Relaxed point defects in MoW3Te8As8 (R3m)

Each is one defect in a periodic cell, named by the atoms that it adds and removes. Nearby atoms may have rearranged, and its site needn't be the most stable one. Unless it was free, the lattice is the bulk crystal's, which may come from another functional.

One W vacancy (As24Mo3Te24W8, charge -2, atomic moments summing to 1.4 μB), loosely relaxed in r2SCAN+rVV10:
59
Lattice="-10.6756 -6.1636 0 -10.6756 6.1636 0 -3.5585 -2.0545 -11.6522" pbc="T T T"
Mo -10.59 -1.959 -11.65
W -14.267 -1.959 -11.606
Te -12.444 -7.117 -10.126
Te -10.69 -4.112 -9.989
Te -5.237 -0.988 -9.961
Te -7.082 -4.075 -9.862
Te -19.627 -1.01 -9.949
Te -16.078 -0.988 -9.859
Te -12.42 -1.028 -9.858
Te -14.226 1.995 -9.855
Te -10.679 2.045 -9.924
Te -17.838 -4.056 -9.827
Te -14.316 -4.006 -9.797
Te -8.818 -1.003 -9.846
As -12.455 -5.154 -6.665
As -16.068 -5.155 -6.642
As -10.664 -2.064 -6.622
As -14.261 -2.02 -6.64
As -14.253 4.076 -6.57
As -21.376 -2.052 -6.52
As -7.131 -2.067 -6.538
As -17.843 -2.025 -6.521
As -19.571 1.009 -6.489
As -16.043 1.038 -6.488
As -12.474 1.029 -6.535
As -8.926 1.035 -6.537
As -16.011 -3.102 -5.255
As -12.48 -3.092 -5.282
As -3.573 0.022 -5.271
As -10.74 -6.145 -5.156
As -8.933 -3.068 -5.16
As -14.243 -0.017 -5.154
As -10.7 -0.044 -5.179
As -7.13 -0.002 -5.175
As -5.356 -3.055 -5.125
As -17.805 -0.011 -5.071
As -12.485 3.075 -5.147
As -8.925 3.072 -5.13
Te -19.54 0.831 -1.969
Te -14.256 -2.033 -1.864
Te -3.504 -2.007 -1.854
Te -10.666 4.033 -1.88
Te -17.774 -2.16 -1.847
Te -12.453 1.015 -1.814
Te -8.892 0.967 -1.79
Te -5.278 1.024 -1.843
Te -16 1.059 -1.843
Te -12.369 -5.079 -1.743
Te -7.147 -2.064 -1.7
Te -10.576 -2.101 -1.573
W -17.752 -0.089 -0.128
W -15.962 -3.106 -0.025
W -12.557 -2.94 -0.008
Mo -14.253 -0.011 -0.036
W -3.546 0.005 -0.023
W -8.916 3.038 -0.035
W -15.907 3.123 -0.045
W -12.459 3.086 -0.031
Mo -10.611 5.982 -0.042

One W vacancy (As24Mo3Te24W8, charge -4, atomic moments summing to 1.7 μB), loosely relaxed in r2SCAN+rVV10:
59
Lattice="-10.6756 -6.1636 0 -10.6756 6.1636 0 -3.5585 -2.0545 -11.6522" pbc="T T T"
W -16.145 -4.98 -11.645
W -14.326 -1.991 -11.62
Te -12.466 -7.124 -10.077
Te -19.665 -0.978 -9.979
Te -5.228 -0.982 -9.973
Te -10.599 -4.077 -9.889
Te -7.046 -4.064 -9.868
Te -12.419 -1.075 -9.907
Te -16.089 -0.99 -9.852
Te -14.204 1.979 -9.855
Te -10.693 2.028 -9.9
Te -17.872 -4.039 -9.823
Te -14.324 -4.043 -9.792
Te -8.801 -0.993 -9.849
As -16.092 -5.159 -6.666
As -12.457 -5.158 -6.746
As -14.259 -2.016 -6.683
As -21.359 -2.075 -6.55
As -10.646 -2.045 -6.61
As -14.274 4.056 -6.579
As -7.12 -2.061 -6.47
As -17.855 -2.014 -6.525
As -19.552 1.029 -6.513
As -16.041 1.045 -6.466
As -12.458 1.004 -6.508
As -8.921 1.014 -6.479
As -16.008 -3.095 -5.291
As -12.486 -3.112 -5.324
As -3.561 0.035 -5.325
As -10.744 -6.143 -5.216
As -12.478 3.077 -5.167
As -8.946 -3.081 -5.135
As -5.346 -3.062 -5.063
As -17.813 -0.016 -5.053
As -14.251 -0.032 -5.146
As -10.707 -0.046 -5.105
As -7.107 0.003 -5.107
As -8.919 3.074 -5.11
Te -17.782 -2.16 -1.862
Te -14.269 -2.017 -1.865
Te -3.472 -2.001 -1.858
Te -19.575 0.863 -1.945
Te -5.257 1.046 -1.851
Te -10.659 4.001 -1.894
Te -7.064 -2.038 -1.769
Te -8.889 0.928 -1.765
Te -12.473 1.014 -1.83
Te -16.055 1.08 -1.795
Te -12.368 -5.054 -1.74
Te -10.615 -2.094 -1.637
W -17.82 -0.127 -0.103
Mo -10.628 5.947 -0.066
W -15.982 -3.089 -0.029
W -5.216 -2.966 -0.046
Mo -14.268 0.004 -0.035
W -3.522 0.015 -0.029
Mo -6.971 0.076 -0.009
W -8.905 3.034 -0.042
W -12.438 3.074 -0.035

One W vacancy (As24Mo3Te24W8, charge -6), relaxed in r2SCAN+rVV10:
59
Lattice="-10.6756 -6.1636 0 -10.6756 6.1636 0 -3.5585 -2.0545 -11.6522" pbc="T T T"
Te -10.658 -4.106 -9.959
Te -12.445 -1.11 -9.986
Te -19.638 -0.98 -9.987
Te -17.848 -4.062 -9.876
Te -14.253 -4.086 -9.922
Te -7.051 -4.061 -9.863
Te -23.113 -1.07 -9.887
Te -8.823 -1.013 -9.859
Te -5.278 -0.993 -9.929
Te -14.208 1.982 -9.873
Te -16.071 -1.001 -9.829
Te -10.682 1.981 -9.819
As -12.455 -5.131 -6.79
As -16.094 -5.154 -6.64
As -8.864 -5.109 -6.577
As -21.334 -2.084 -6.645
As -14.25 -2.021 -6.641
As -10.642 -2.034 -6.566
As -14.293 4.05 -6.632
As -17.845 -2.02 -6.52
As -16.039 1.043 -6.466
As -12.452 0.967 -6.51
As -8.903 0.999 -6.461
As -7.109 -2.048 -6.418
As -3.532 0.019 -5.355
As -10.728 -6.154 -5.296
As -16.013 -3.093 -5.257
As -12.476 -3.134 -5.287
As -12.461 3.091 -5.252
As -8.942 -3.108 -5.122
As -17.833 -0.008 -5.07
As -14.257 -0.028 -5.119
As -10.705 -0.032 -5.056
As -8.929 3.08 -5.122
As -5.321 -3.065 -5.037
As -7.091 0.011 -5.043
Te -17.791 -2.114 -1.89
Te -3.477 -2.001 -1.865
Te -12.512 1.06 -1.896
Te -5.25 1.058 -1.869
Te -12.376 -5.094 -1.763
Te -14.273 -2.023 -1.833
Te -10.695 -2.029 -1.755
Te -7.065 -2.032 -1.807
Te -8.899 0.958 -1.755
Te -10.653 4.066 -1.833
Te -19.553 1.015 -1.746
Te -16.086 1.059 -1.741
W -12.563 -3.01 -0.013
W -5.188 -2.965 -0.046
W -17.825 -0.196 -0.022
Mo -14.214 0.03 -0.036
W -3.524 0.016 -0.033
W -10.851 0.076 -0.036
Mo -6.941 0.067 -0.049
W -12.459 3.055 -0.033
W -8.856 3.079 -0.036
W -5.368 3.074 -0.03
Mo -10.657 6.034 -0.009

One W vacancy (As24Mo3Te24W8, charge -1, atomic moments summing to 2.1 μB), relaxed in r2SCAN+rVV10:
59
Lattice="-10.6756 -6.1636 0 -10.6756 6.1636 0 -3.5585 -2.0545 -11.6522" pbc="T T T"
Te -12.421 -7.119 -10.091
Te -14.242 -4.083 -9.971
Te -10.645 -4.097 -9.951
Te -19.62 -0.987 -9.952
Te -5.266 -0.975 -9.951
Te -16.052 -1.001 -9.871
Te -12.443 -1.046 -9.866
Te -8.836 -1.012 -9.872
Te -14.204 1.992 -9.861
Te -10.671 1.992 -9.876
Te -17.848 -4.058 -9.815
Te -7.053 -4.07 -9.833
As -12.461 -5.154 -6.612
As -16.041 -5.145 -6.608
As -14.26 -2.054 -6.608
As -10.675 -2.066 -6.594
As -14.249 4.087 -6.558
As -21.38 -2.059 -6.544
As -7.13 -2.071 -6.547
As -17.831 -2.04 -6.54
As -19.582 1.016 -6.519
As -16.042 1.029 -6.522
As -12.469 1.024 -6.548
As -8.921 1.021 -6.546
As -10.718 -6.163 -5.163
As -16.022 -3.099 -5.216
As -12.476 -3.092 -5.233
As -8.926 -3.077 -5.162
As -14.248 -0.024 -5.179
As -10.698 -0.034 -5.173
As -7.124 -0.007 -5.184
As -3.574 0.011 -5.221
As -12.479 3.068 -5.159
As -8.923 3.069 -5.159
As -5.354 -3.077 -5.144
As -17.808 -0.01 -5.119
Te -17.786 -2.133 -1.854
Te -14.282 -2.009 -1.879
Te -3.477 -2.001 -1.878
Te -10.656 4.029 -1.865
Te -12.402 -5.079 -1.758
Te -19.564 0.947 -1.837
Te -12.48 1.033 -1.826
Te -8.884 0.98 -1.818
Te -5.285 1.029 -1.82
Te -16.042 1.065 -1.777
Te -10.647 -2.063 -1.679
Te -7.104 -2.076 -1.704
Mo -10.649 6.002 -0.052
W -15.974 -3.073 -0.026
W -12.596 -2.951 -0.014
W -5.186 -2.977 -0.04
W -17.794 -0.137 -0.045
Mo -14.248 -0.015 -0.027
W -3.532 -0.013 -0.021
W -10.698 0.093 -0.012
Mo -7.068 0.073 -0.005
W -8.889 3.029 -0.034
W -12.454 3.095 -0.028

One W vacancy (As24Mo3Te24W8, charge -3, atomic moments summing to 2.4 μB), loosely relaxed in r2SCAN+rVV10:
59
Lattice="-10.6756 -6.1636 0 -10.6756 6.1636 0 -3.5585 -2.0545 -11.6522" pbc="T T T"
W -16.105 -5 -11.624
Mo -10.591 -1.968 -11.647
W -14.298 -1.942 -11.615
Te -12.426 -7.16 -10.051
Te -10.715 -4.116 -10.016
Te -19.648 -0.984 -9.998
Te -7.075 -4.072 -9.852
Te -12.427 -1.036 -9.872
Te -8.816 -1.007 -9.858
Te -5.243 -0.986 -9.945
Te -14.21 1.994 -9.875
Te -10.674 2.02 -9.879
Te -17.853 -4.051 -9.827
Te -14.32 -4.002 -9.778
Te -16.077 -0.99 -9.835
As -16.077 -5.154 -6.679
As -12.45 -5.159 -6.697
As -14.258 -2.02 -6.672
As -10.658 -2.064 -6.623
As -14.271 4.062 -6.58
As -21.359 -2.059 -6.537
As -7.125 -2.075 -6.503
As -17.855 -2.021 -6.53
As -19.57 1.016 -6.483
As -16.044 1.04 -6.478
As -12.474 1.018 -6.537
As -8.926 1.029 -6.526
As -16.008 -3.102 -5.288
As -12.485 -3.101 -5.302
As -3.576 0.027 -5.308
As -10.745 -6.152 -5.167
As -14.245 -0.026 -5.156
As -10.703 -0.048 -5.167
As -7.118 0.007 -5.165
As -12.481 3.077 -5.171
As -8.944 -3.068 -5.14
As -5.349 -3.065 -5.088
As -17.81 -0.016 -5.065
As -8.92 3.069 -5.12
Te -17.765 -2.17 -1.876
Te -3.469 -1.995 -1.874
Te -19.545 0.86 -1.928
Te -10.659 4.023 -1.859
Te -7.108 -2.067 -1.753
Te -14.238 -2.03 -1.844
Te -12.463 1.02 -1.834
Te -8.893 0.965 -1.781
Te -5.278 1.019 -1.83
Te -16.037 1.057 -1.794
Te -12.38 -5.052 -1.742
Te -10.582 -2.056 -1.592
W -5.206 -2.967 -0.071
W -17.807 -0.162 -0.1
Mo -10.632 6.002 -0.055
W -15.981 -3.096 -0.026
Mo -14.224 0 -0.03
W -3.523 0.001 -0.021
W -8.877 3.044 -0.035
W -12.467 3.062 -0.027

One W vacancy (As24Mo3Te24W8, charge -5, atomic moments summing to 0.9 μB), relaxed in r2SCAN+rVV10:
59
Lattice="-10.6756 -6.1636 0 -10.6756 6.1636 0 -3.5585 -2.0545 -11.6522" pbc="T T T"
W -16.151 -4.977 -11.639
W -14.365 -1.982 -11.626
Te -12.437 -7.122 -10.072
Te -19.649 -0.989 -9.966
Te -5.224 -0.986 -9.976
Te -10.632 -4.097 -9.92
Te -7.069 -4.065 -9.876
Te -12.425 -1.085 -9.93
Te -14.209 1.982 -9.859
Te -10.694 2.028 -9.883
Te -17.883 -4.043 -9.83
Te -14.313 -4.039 -9.808
Te -16.096 -0.978 -9.842
Te -8.804 -1.006 -9.841
As -12.452 -5.159 -6.76
As -16.093 -5.16 -6.67
As -14.26 -2.015 -6.691
As -21.356 -2.073 -6.556
As -10.643 -2.043 -6.618
As -14.277 4.057 -6.579
As -17.856 -2.01 -6.524
As -19.549 1.033 -6.513
As -16.043 1.046 -6.466
As -12.457 1.003 -6.51
As -8.918 1.011 -6.484
As -7.115 -2.057 -6.448
As -16.006 -3.095 -5.296
As -12.484 -3.114 -5.332
As -3.556 0.039 -5.33
As -10.744 -6.141 -5.218
As -12.475 3.076 -5.171
As -8.953 -3.081 -5.13
As -14.253 -0.034 -5.146
As -10.707 -0.044 -5.104
As -7.103 0.009 -5.09
As -8.919 3.068 -5.112
As -5.34 -3.06 -5.044
As -17.813 -0.017 -5.044
Te -17.783 -2.152 -1.869
Te -14.278 -2.021 -1.85
Te -3.488 -2.001 -1.854
Te -19.547 0.901 -1.909
Te -5.256 1.041 -1.862
Te -10.66 4.009 -1.883
Te -7.072 -2.044 -1.791
Te -12.487 1.026 -1.842
Te -16.042 1.06 -1.805
Te -12.36 -5.054 -1.73
Te -8.897 0.929 -1.749
Te -10.623 -2.077 -1.637
W -17.778 -0.137 -0.093
W -15.878 3.147 -0.055
Mo -10.609 5.958 -0.06
Mo -14.26 0.015 -0.03
W -3.531 0.018 -0.029
Mo -6.949 0.078 -0.017
W -8.891 3.047 -0.039
W -12.453 3.08 -0.035
W -5.338 3.056 -0.025

One Mo vacancy (As24Mo2Te24W9, charge -2), loosely relaxed in r2SCAN+rVV10:
59
Lattice="-10.6756 -6.1636 0 -10.6756 6.1636 0 -3.5585 -2.0545 -11.6522" pbc="T T T"
W -16.04 -5.079 -11.598
W -7.238 -1.875 -11.639
Te -23.249 -1.122 -10.244
Te -14.261 2.097 -10.071
Te -17.701 2.093 -9.977
Te -10.742 2.095 -9.968
Te -17.858 -4.076 -9.88
Te -14.187 -4.138 -9.877
Te -10.632 -4.103 -9.876
Te -19.548 -1.011 -9.875
Te -12.485 -1.024 -9.906
Te -16.012 -1.116 -9.84
Te -8.975 -0.969 -9.804
Te -5.503 -0.912 -9.695
As -7.164 -2.088 -6.681
As -12.435 -5.176 -6.581
As -16.015 -5.1 -6.649
As -10.709 -2.054 -6.553
As -8.955 1.062 -6.578
As -14.211 4.099 -6.594
As -21.377 -2.051 -6.456
As -17.813 -2.051 -6.493
As -14.255 -2.059 -6.522
As -19.594 1.012 -6.485
As -16.028 0.989 -6.535
As -12.486 1.049 -6.48
As -5.367 -3.049 -5.256
As -7.126 -0.023 -5.317
As -12.47 -3.131 -5.182
As -8.901 -3.059 -5.166
As -10.68 -0.012 -5.152
As -3.592 0.005 -5.232
As -10.711 -6.15 -5.095
As -16.027 -3.105 -5.144
As -17.809 0.008 -5.097
As -14.26 -0.021 -5.121
As -12.503 3.101 -5.085
As -8.909 3.056 -5.105
Te -8.709 -5.021 -1.998
Te -17.782 -2.033 -1.86
Te -7.056 -2.035 -1.853
Te -8.88 0.918 -1.857
Te -12.429 0.959 -1.897
Te -5.372 1.048 -1.869
Te -15.937 1.078 -1.896
Te -10.611 3.996 -1.865
Te -14.229 -2.079 -1.793
Te -10.691 -2.124 -1.795
Te -3.458 -1.99 -1.703
Te -12.332 -5.212 -1.518
W -8.82 -3.004 -0.054
W -17.661 0.051 -0.094
W -8.854 2.981 -0.14
Mo -14.226 0.032 -0.041
W -10.699 -0.034 -0.036
Mo -7.087 0.001 -0.015
W -12.369 2.876 -0.019
W -16.013 3.062 -0.036
W -5.377 3.061 -0.037

One Mo vacancy (As24Mo2Te24W9, charge -4, atomic moments summing to 1.7 μB), loosely relaxed in r2SCAN+rVV10:
59
Lattice="-10.6756 -6.1636 0 -10.6756 6.1636 0 -3.5585 -2.0545 -11.6522" pbc="T T T"
Te -5.269 -1.063 -10.075
Te -7.035 -4.04 -9.988
Te -10.732 2.113 -9.982
Te -12.36 -7.135 -9.852
Te -14.241 -4.162 -9.933
Te -17.814 -4.126 -9.907
Te -10.624 -4.095 -9.883
Te -14.225 1.966 -9.856
Te -15.994 -1.123 -9.837
Te -12.459 -1.116 -9.849
Te -19.483 -0.982 -9.808
Te -8.943 -0.98 -9.826
As -3.573 -2.045 -6.745
As -12.437 0.997 -6.654
As -16.03 -5.119 -6.565
As -7.177 -2.06 -6.605
As -21.324 -2.046 -6.598
As -16.072 0.977 -6.646
As -12.446 -5.113 -6.537
As -8.897 -5.135 -6.496
As -17.812 -2.056 -6.479
As -14.233 -2.114 -6.517
As -10.681 -2.073 -6.479
As -8.926 1.048 -6.512
As -14.244 0.014 -5.267
As -15.987 3.079 -5.324
As -12.498 3.08 -5.298
As -3.572 -0.06 -5.228
As -21.372 -0.031 -5.161
As -7.128 -0.019 -5.195
As -16.03 -3.095 -5.111
As -12.474 -3.093 -5.065
As -8.88 -3.095 -5.096
As -17.794 0.015 -5.1
As -10.707 0.004 -5.136
As -8.937 3.078 -5.093
Te -12.563 -5.06 -1.912
Te -14.29 -2.025 -1.851
Te -12.451 0.961 -1.865
Te -8.899 0.971 -1.861
Te -15.946 1.077 -1.888
Te -5.402 1.065 -1.907
Te -10.652 -2.084 -1.829
Te -7.056 -2.042 -1.824
Te -17.872 -1.989 -1.719
Te -3.471 -2.004 -1.719
Te -19.567 1.026 -1.713
Te -10.684 4.094 -1.732
W -12.504 -3.013 -0.089
W -8.829 -3.005 -0.032
Mo -14.252 0.013 -0.028
W -10.677 -0.029 -0.041
Mo -7.083 0.015 -0.031
W -17.639 0.177 -0.012
W -3.695 0.177 -0.047
W -12.399 2.879 -0.011
W -8.946 2.904 -0.011
W -15.996 3.047 -0.02
W -5.345 3.042 -0.044

One Mo vacancy (As24Mo2Te24W9, charge -6), relaxed in r2SCAN+rVV10:
59
Lattice="-10.6756 -6.1636 0 -10.6756 6.1636 0 -3.5585 -2.0545 -11.6522" pbc="T T T"
Te -14.225 -4.185 -10.006
Te -23.107 -1.016 -9.95
Te -17.728 2.086 -9.972
Te -10.734 2.094 -9.997
Te -15.996 -1.102 -9.858
Te -19.515 -0.985 -9.86
Te -8.955 -0.983 -9.866
Te -5.363 -1.009 -9.914
Te -14.229 2.021 -9.918
Te -17.85 -4.091 -9.827
Te -10.607 -4.088 -9.845
Te -12.465 -1.089 -9.835
As -3.555 -2.049 -6.737
As -16.017 -5.107 -6.62
As -12.431 -5.122 -6.566
As -7.181 -2.077 -6.627
As -21.33 -2.037 -6.576
As -16.066 0.982 -6.616
As -12.436 1.008 -6.618
As -14.229 -2.108 -6.514
As -10.677 -2.073 -6.479
As -17.808 -2.039 -6.489
As -8.942 1.057 -6.53
As -8.885 -5.127 -6.449
As -5.313 -3.065 -5.315
As -7.117 -0.01 -5.253
As -12.494 3.092 -5.252
As -14.241 0.006 -5.24
As -3.571 -0.042 -5.244
As -16.034 -3.098 -5.121
As -12.473 -3.108 -5.072
As -8.878 -3.078 -5.058
As -21.384 -0.022 -5.142
As -17.784 0.014 -5.053
As -10.697 -0.004 -5.121
As -8.922 3.077 -5.091
Te -14.288 -2.027 -1.904
Te -7.04 -2.023 -1.891
Te -12.447 0.971 -1.867
Te -8.897 0.968 -1.899
Te -15.944 1.073 -1.874
Te -5.381 1.06 -1.857
Te -12.464 -5.123 -1.761
Te -8.856 -5.112 -1.8
Te -10.669 4.092 -1.763
Te -10.676 -2.126 -1.738
Te -17.852 -2.024 -1.742
Te -14.161 4.148 -1.739
W -15.983 -3.072 -0.041
W -5.342 -3.077 -0.039
W -12.648 -3.02 -0.04
W -8.702 -3.019 -0.048
Mo -14.236 -0.026 -0.036
W -10.656 0.023 -0.045
Mo -7.14 -0.012 -0.038
W -17.65 0.12 -0.048
W -3.683 0.109 -0.023
W -12.419 2.91 -0.025
W -8.933 2.89 -0.038

One Mo vacancy (As24Mo2Te24W9, charge -3, atomic moments summing to 2.5 μB), relaxed in r2SCAN+rVV10:
59
Lattice="-10.6756 -6.1636 0 -10.6756 6.1636 0 -3.5585 -2.0545 -11.6522" pbc="T T T"
W -16.095 -5.061 -11.626
W -7.224 -1.915 -11.626
Te -14.211 2.119 -10.086
Te -12.476 -7.178 -10.014
Te -17.697 2.074 -9.967
Te -10.746 2.105 -10.018
Te -14.211 -4.124 -9.899
Te -10.592 -4.08 -9.864
Te -15.99 -1.075 -9.873
Te -12.456 -1.057 -9.877
Te -17.853 -4.075 -9.845
Te -19.535 -0.995 -9.844
Te -8.962 -0.972 -9.819
Te -5.448 -0.941 -9.757
As -16.031 -5.098 -6.668
As -7.183 -2.083 -6.675
As -14.233 4.089 -6.677
As -12.439 -5.15 -6.595
As -16.062 0.981 -6.557
As -8.961 1.063 -6.56
As -21.359 -2.06 -6.473
As -14.256 -2.071 -6.529
As -10.708 -2.065 -6.528
As -17.822 -2.032 -6.475
As -19.583 1.006 -6.473
As -12.472 1.03 -6.545
As -5.36 -3.051 -5.29
As -7.122 -0.016 -5.309
As -3.599 -0.019 -5.28
As -12.483 -3.124 -5.152
As -14.256 -0.008 -5.171
As -12.527 3.087 -5.154
As -10.726 -6.156 -5.113
As -16.031 -3.108 -5.148
As -8.902 -3.068 -5.146
As -17.808 0.012 -5.059
As -10.699 -0.011 -5.145
As -8.912 3.055 -5.08
Te -12.438 0.942 -1.879
Te -8.871 0.917 -1.893
Te -5.341 1.047 -1.863
Te -15.911 1.085 -1.902
Te -10.651 3.943 -1.936
Te -14.243 -2.058 -1.833
Te -10.676 -2.122 -1.766
Te -7.057 -2.057 -1.844
Te -17.809 -2.026 -1.792
Te -19.515 1.037 -1.803
Te -3.485 -1.982 -1.735
Te -12.344 -5.163 -1.588
W -17.64 0.133 -0.091
W -12.398 2.911 -0.07
W -8.915 2.909 -0.106
W -8.792 -3 0
Mo -14.244 0 -0.032
W -10.659 -0.017 -0.042
Mo -7.09 -0.002 -0.033
W -15.997 3.059 -0.031
W -5.32 3.06 -0.036

One Mo vacancy (As24Mo2Te24W9, charge -5, atomic moments summing to 0.9 μB), relaxed in r2SCAN+rVV10:
59
Lattice="-10.6756 -6.1636 0 -10.6756 6.1636 0 -3.5585 -2.0545 -11.6522" pbc="T T T"
Te -14.221 -4.182 -9.979
Te -17.705 2.103 -9.994
Te -10.729 2.096 -9.982
Te -12.429 -7.176 -9.946
Te -10.614 -4.101 -9.851
Te -12.466 -1.096 -9.852
Te -19.527 -0.982 -9.851
Te -5.357 -1.001 -9.92
Te -14.219 2.028 -9.929
Te -17.851 -4.089 -9.85
Te -16 -1.129 -9.845
Te -8.979 -0.971 -9.84
As -3.553 -2.048 -6.742
As -16.022 -5.106 -6.623
As -12.431 -5.119 -6.558
As -7.187 -2.073 -6.629
As -21.327 -2.037 -6.569
As -16.065 0.976 -6.618
As -12.439 1.005 -6.621
As -14.229 -2.105 -6.511
As -10.681 -2.077 -6.47
As -17.811 -2.041 -6.478
As -8.939 1.057 -6.53
As -8.89 -5.131 -6.441
As -5.314 -3.066 -5.33
As -7.116 -0.011 -5.251
As -3.576 -0.042 -5.255
As -12.498 3.089 -5.261
As -14.241 0.009 -5.236
As -16.031 -3.103 -5.123
As -12.476 -3.108 -5.071
As -8.875 -3.077 -5.06
As -21.388 -0.024 -5.131
As -17.782 0.016 -5.055
As -10.699 0.001 -5.126
As -8.925 3.074 -5.089
Te -14.29 -2.028 -1.88
Te -7.04 -2.033 -1.883
Te -12.448 0.95 -1.874
Te -8.898 0.958 -1.879
Te -15.951 1.079 -1.882
Te -5.4 1.066 -1.875
Te -12.461 -5.117 -1.759
Te -8.844 -5.105 -1.819
Te -10.676 -2.122 -1.768
Te -17.848 -2.025 -1.76
Te -10.659 4.082 -1.768
Te -3.461 -1.998 -1.707
W -8.736 -3.009 -0.053
W -17.647 0.106 -0.051
W -16.005 -3.077 -0.041
W -12.608 -3.011 -0.039
Mo -14.259 -0.002 -0.036
W -10.665 -0.008 -0.043
Mo -7.123 -0.03 -0.036
W -3.704 0.174 -0.019
W -12.376 2.872 -0.021
W -8.914 2.905 -0.039
W -16.022 3.075 -0.034

One As vacancy (As23Mo3Te24W9, charge -1), relaxed in r2SCAN+rVV10:
59
Lattice="-10.6756 -6.1636 0 -10.6756 6.1636 0 -3.5585 -2.0545 -11.6522" pbc="T T T"
Te -12.449 -7.184 -9.898
Te -17.776 -4.107 -9.903
Te -14.225 -4.103 -9.907
Te -10.671 -4.1 -9.89
Te -7.11 -4.102 -9.904
Te -19.563 -1.018 -9.891
Te -15.998 -1.013 -9.878
Te -12.449 -1.005 -9.899
Te -8.883 -1.014 -9.882
Te -5.315 -1.025 -9.895
Te -14.222 2.083 -9.902
Te -10.667 2.069 -9.911
As -15.926 -5.338 -6.593
As -14.24 -2.08 -6.554
As -8.914 1.042 -6.572
As -12.563 1.206 -6.622
As -12.511 -5.254 -6.484
As -8.883 -5.1 -6.532
As -17.761 -2.137 -6.522
As -10.801 -2.052 -6.515
As -7.107 -2.079 -6.515
As -21.342 -2.023 -6.524
As -15.975 1.161 -6.545
As -3.505 -0.607 -5.272
As -12.623 3.373 -5.276
As -15.962 -3.214 -5.193
As -8.927 -3.02 -5.166
As -21.309 0.023 -5.152
As -17.708 0.049 -5.199
As -14.225 0.041 -5.215
As -7.109 0.004 -5.207
As -10.78 0.115 -5.224
As -8.9 3.052 -5.151
As -12.541 -3.14 -5.132
As -5.438 -3.058 -5.039
Te -12.457 -5.134 -1.845
Te -8.88 -5.122 -1.84
Te -17.78 -2.043 -1.831
Te -14.226 -2.038 -1.824
Te -10.668 -2.041 -1.827
Te -7.108 -2.033 -1.834
Te -3.553 -2.05 -1.798
Te -15.994 1.039 -1.835
Te -12.448 1.043 -1.836
Te -8.887 1.034 -1.826
Te -5.327 1.029 -1.832
Te -10.672 4.115 -1.843
Mo -10.667 -6.151 -0.056
W -16.004 -3.083 -0.038
W -12.449 -3.087 -0.043
W -8.881 -3.074 -0.041
W -5.348 -3.082 -0.033
W -17.779 0.019 -0.043
Mo -14.217 0.019 -0.027
W -10.677 0.019 -0.034
Mo -7.104 0.012 -0.027
W -3.551 0.022 -0.028
W -12.434 3.079 -0.029
W -8.896 3.096 -0.044

One As vacancy (As23Mo3Te24W9, charge -2, atomic moments summing to 0.5 μB), loosely relaxed in r2SCAN+rVV10:
59
Lattice="-10.6756 -6.1636 0 -10.6756 6.1636 0 -3.5585 -2.0545 -11.6522" pbc="T T T"
Te -12.463 -7.191 -9.89
Te -17.798 -4.109 -9.898
Te -14.233 -4.106 -9.912
Te -10.68 -4.104 -9.894
Te -7.115 -4.105 -9.899
Te -19.578 -1.026 -9.89
Te -16.013 -1.023 -9.886
Te -12.459 -1.021 -9.903
Te -8.904 -1.019 -9.891
Te -5.33 -1.029 -9.88
Te -14.232 2.069 -9.89
Te -10.681 2.06 -9.907
As -16.026 -5.176 -6.553
As -14.243 -2.059 -6.551
As -17.77 -2.034 -6.551
As -15.952 1.133 -6.604
As -12.536 -5.198 -6.54
As -21.487 -2.093 -6.452
As -10.655 -2.105 -6.538
As -7.084 -2.05 -6.537
As -19.581 1.006 -6.53
As -12.458 1.09 -6.46
As -8.937 1.05 -6.505
As -4.935 -2.811 -5.473
As -3.652 -0.235 -5.304
As -10.727 -6.16 -5.167
As -16.014 -3.099 -5.19
As -12.477 -3.112 -5.184
As -8.863 -3.107 -5.165
As -17.732 0.048 -5.203
As -14.277 0.013 -5.196
As -10.706 -0.039 -5.158
As -7.144 -0.004 -5.181
As -8.914 3.139 -5.166
As -12.427 3.01 -4.97
Te -12.47 -5.136 -1.842
Te -8.897 -5.134 -1.838
Te -10.68 -2.055 -1.82
Te -7.11 -2.057 -1.845
Te -17.795 -2.047 -1.832
Te -14.236 -2.048 -1.828
Te -3.56 -2.047 -1.807
Te -16.014 1.039 -1.836
Te -12.467 1.035 -1.849
Te -8.898 1.032 -1.836
Te -5.335 1.025 -1.841
Te -10.684 4.115 -1.845
Mo -10.682 -6.155 -0.044
W -16.018 -3.087 -0.041
W -12.468 -3.095 -0.034
W -8.886 -3.088 -0.041
W -5.352 -3.084 -0.031
W -17.798 0.011 -0.039
Mo -14.235 0.009 -0.028
W -10.692 0.017 -0.043
Mo -7.117 -0.002 -0.039
W -3.563 0.021 -0.026
W -12.443 3.071 -0.035
W -8.908 3.087 -0.043
